Relaxed crystal structures

CaGa2Si2As4 (R-3m), relaxed in r2SCAN+rVV10:
{"group": "R-3m", "cell": {"a": 3.832, "c": 48.188}, "sites": [["Ca", "3a", 0, 0, 0], ["As", "6c", 0, 0, 0.3738], ["Ga", "6c", 0, 0, 0.7292], ["Si", "6c", 0, 0, 0.7786], ["As", "6c", 0, 0, 0.1333]]}

HgGa2Si2Se2 (R-3m), relaxed in r2SCAN+rVV10:
{"group": "R-3m", "cell": {"a": 3.787, "c": 41.814}, "sites": [["Hg", "3a", 0, 0, 0], ["Se", "6c", 0, 0, 0.4061], ["Ga", "6c", 0, 0, 0.7666], ["Si", "6c", 0, 0, 0.8238]]}

HgGa2Si6Se2 (P-3m1), relaxed in r2SCAN+rVV10:
{"group": "P-3m1", "cell": {"a": 3.797, "c": 20.278}, "sites": [["Hg", "1a", 0, 0, 0], ["Se", "2d", "1/3", "2/3", 0.1492], ["Ga", "2d", "1/3", "2/3", 0.7946], ["Si", "2d", "1/3", "2/3", 0.6763], ["Si", "2d", "1/3", "2/3", 0.3633], ["Si", "2d", "1/3", "2/3", 0.48]]}

HgGa2Si4Se2 (P63/mmc), relaxed in r2SCAN+rVV10:
{"group": "P6_3/mmc", "cell": {"a": 3.789, "c": 34.24}, "sites": [["Hg", "2a", 0, 0, 0], ["Se", "4f", "1/3", "2/3", 0.0884], ["Ga", "4f", "1/3", "2/3", 0.8782], ["Si", "4f", "1/3", "2/3", 0.8081], ["Si", "4f", "1/3", "2/3", 0.2154]]}

HgGa2Si6Se2 (R-3m), relaxed in r2SCAN+rVV10:
{"group": "R-3m", "cell": {"a": 3.803, "c": 60.734}, "sites": [["Hg", "3a", 0, 0, 0], ["Se", "6c", 0, 0, 0.3832], ["Ga", "6c", 0, 0, 0.7352], ["Si", "6c", 0, 0, 0.7745], ["Si", "6c", 0, 0, 0.121], ["Si", "6c", 0, 0, 0.16]]}

HgGa2Si6S2 (P-3m1), relaxed in r2SCAN+rVV10:
{"group": "P-3m1", "cell": {"a": 3.744, "c": 19.98}, "sites": [["Hg", "1a", 0, 0, 0], ["S", "2d", "1/3", "2/3", 0.1497], ["Ga", "2d", "1/3", "2/3", 0.8005], ["Si", "2d", "1/3", "2/3", 0.6803], ["Si", "2d", "1/3", "2/3", 0.361], ["Si", "2d", "1/3", "2/3", 0.4792]]}

HgGa2Ge2Si4Se2 (P-3m1), relaxed in r2SCAN+rVV10:
{"group": "P-3m1", "cell": {"a": 3.831, "c": 20.328}, "sites": [["Hg", "1a", 0, 0, 0], ["Se", "2d", "1/3", "2/3", 0.1478], ["Ga", "2d", "1/3", "2/3", 0.7968], ["Si", "2d", "1/3", "2/3", 0.6787], ["Si", "2d", "1/3", "2/3", 0.3597], ["Ge", "2d", "1/3", "2/3", 0.4779]]}

HgGa2Si6Se2 (R-3m), relaxed in HSEsol:
{"group": "R-3m", "cell": {"a": 3.783, "c": 61.686}, "sites": [["Hg", "3a", 0, 0, 0], ["Se", "6c", 0, 0, 0.7185], ["Ga", "6c", 0, 0, 0.0701], ["Si", "6c", 0, 0, 0.1089], ["Si", "6c", 0, 0, 0.7886], ["Si", "6c", 0, 0, 0.8268]]}

HgGa2Si6Se2 (P-3m1), relaxed in r2SCAN+rVV10:
{"group": "P-3m1", "cell": {"a": 3.814, "c": 40.034}, "sites": [["Hg", "2d", "1/3", "2/3", 0.0304], ["Se", "2c", 0, 0, 0.1065], ["Ga", "2d", "1/3", "2/3", 0.8653], ["Si", "2d", "1/3", "2/3", 0.8056], ["Si", "2d", "1/3", "2/3", 0.2141], ["Si", "2d", "1/3", "2/3", 0.2729], ["Si", "2c", 0, 0, 0.2928], ["Si", "2c", 0, 0, 0.3516], ["Si", "2d", "1/3", "2/3", 0.6286], ["Ga", "2d", "1/3", "2/3", 0.5689], ["Se", "2d", "1/3", "2/3", 0.4591]]}
